Relaxed crystal structures

KAuCl4 (I4/mcm), relaxed in PBE:
{"group": "I4/mcm", "cell": {"a": 7.56, "c": 13.203}, "sites": [["K", "4a", 0, 0, 0.25], ["Au", "4d", 0, 0.5, 0], ["Cl", "16l", 0.1549, 0.6549, 0.1228]]}

K2OsNCl5 (I4mm), relaxed in PBE:
{"group": "I4mm", "cell": {"a": 7.209, "c": 9.407}, "sites": [["K", "4b", 0, 0.5, 0.25], ["Os", "2a", 0, 0, 0.026], ["N", "2a", 0, 0, 0.2017], ["Cl", "2a", 0, 0, 0.7554], ["Cl", "8c", 0.2329, 0.2329, -0.0003]]}

Cs2KCoCl6 (Fm-3m), relaxed in PBE:
{"group": "Fm-3m", "cell": {"a": 10.657}, "sites": [["Cs", "8c", 0.25, 0.25, 0.25], ["K", "4b", 0.5, 0.5, 0.5], ["Co", "4a", 0, 0, 0], ["Cl", "24e", 0.214, 0, 0]]}

K2PdCl6 (I4/m), relaxed in PBE:
{"group": "I4/m", "cell": {"a": 7.011, "c": 10.147}, "sites": [["K", "4d", 0, 0.5, 0.25], ["Pd", "2a", 0, 0, 0], ["Cl", "4e", 0, 0, 0.2311], ["Cl", "8h", 0.2634, 0.2063, 0]]}
